Relaxed crystal structures

TlSc3Ta11C7S14 (R3), relaxed in r2SCAN:
{"group": "R3", "cell": {"a": 8.763, "c": 32.499}, "sites": [["Tl", "3a", 0, 0, -0.0055], ["C", "3a", 0, 0, 0.5], ["C", "9b", 0.1433, 0.4285, 0.4999], ["C", "9b", 0.8612, 0.5741, 0.4994], ["Ta", "3a", 0, 0, 0.1319], ["Ta", "9b", 0.1399, 0.4312, 0.1303], ["Ta", "9b", 0.8503, 0.5737, 0.1302], ["Ta", "3a", 0, 0, 0.8696], ["Sc", "9b", 0.1449, 0.4321, 0.8761], ["Ta", "9b", 0.8552, 0.5698, 0.87], ["S", "3a", 0, 0, 0.2579], ["S", "9b", 0.1519, 0.4403, 0.2532], ["S", "9b", 0.8601, 0.5636, 0.2532], ["S", "3a", 0, 0, 0.7477], ["S", "9b", 0.1433, 0.4308, 0.7483], ["S", "9b", 0.8583, 0.5719, 0.7482]]}

Tl2Sc3Ta8C4S14 (P-3), relaxed in r2SCAN:
{"group": "P-3", "cell": {"a": 6.555, "c": 18.509}, "sites": [["C", "1a", 0, 0, 0], ["C", "3e", 0.5, 0, 0], ["Ta", "2d", "2/3", "1/3", 0.0637], ["Ta", "6g", 0.1665, 0.8335, 0.0638], ["S", "2d", "1/3", "2/3", 0.1507], ["S", "6g", 0.8333, 0.1667, 0.1508], ["Tl", "2d", "2/3", "1/3", 0.3195], ["S", "6g", 0.3399, 0.0135, 0.4254], ["Sc", "1b", 0, 0, 0.5], ["Sc", "2d", "2/3", "1/3", 0.509]]}

AuTa14C7S14 (R-3), relaxed in r2SCAN:
{"group": "R-3", "cell": {"a": 8.715, "c": 30.025}, "sites": [["Au", "3a", 0, 0, 0], ["C", "3b", 0, 0, 0.5], ["C", "18f", 0.1435, 0.4286, 0.5003], ["Ta", "6c", 0, 0, 0.2053], ["Ta", "18f", 0.1425, 0.4297, 0.2059], ["Ta", "18f", 0.8628, 0.5768, 0.2054], ["S", "6c", 0, 0, 0.0755], ["S", "18f", 0.1424, 0.4291, 0.0739], ["S", "18f", 0.8567, 0.5711, 0.0742]]}

Au2Ta21C7S28 (R3), relaxed in r2SCAN:
{"group": "R3", "cell": {"a": 8.768, "c": 52.06}, "sites": [["Au", "3a", 0, 0, 0.0706], ["Au", "3a", 0, 0, 0.9292], ["C", "3a", 0, 0, 0.4999], ["C", "9b", 0.1435, 0.4285, 0.5001], ["C", "9b", 0.8566, 0.5715, 0.4997], ["Ta", "3a", 0, 0, 0.1888], ["Ta", "9b", 0.1423, 0.4295, 0.1891], ["Ta", "9b", 0.8632, 0.5769, 0.1889], ["Ta", "3a", 0, 0, 0.811], ["Ta", "9b", 0.1369, 0.4231, 0.811], ["Ta", "9b", 0.8577, 0.5705, 0.8107], ["Ta", "3a", 0, 0, 0.3333], ["Ta", "9b", 0.145, 0.4232, 0.3333], ["Ta", "9b", 0.8757, 0.5915, 0.3333], ["S", "3a", 0, 0, 0.1142], ["S", "9b", 0.1425, 0.4293, 0.1133], ["S", "9b", 0.8565, 0.571, 0.1135], ["S", "3a", 0, 0, 0.8856], ["S", "9b", 0.1435, 0.429, 0.8863], ["S", "9b", 0.8575, 0.5707, 0.8865], ["S", "3a", 0, 0, 0.0271], ["S", "9b", 0.1428, 0.4293, 0.0302], ["S", "9b", 0.8513, 0.5701, 0.0303], ["S", "3a", 0, 0, 0.9728], ["S", "9b", 0.1428, 0.4294, 0.9697], ["S", "9b", 0.8512, 0.5701, 0.9696]]}
